Relaxed crystal structures

HgBeSe2 (Pna21), relaxed in r2SCAN+rVV10:
{"group": "Pna2_1", "cell": {"a": 6.768, "b": 7.995, "c": 6.545}, "sites": [["Hg", "4a", 0.0868, 0.1248, 0], ["Be", "4a", 0.0716, 0.6255, 0.0065], ["Se", "4a", 0.0539, 0.5963, 0.6652], ["Se", "4a", 0.11, 0.1527, 0.5983]]}
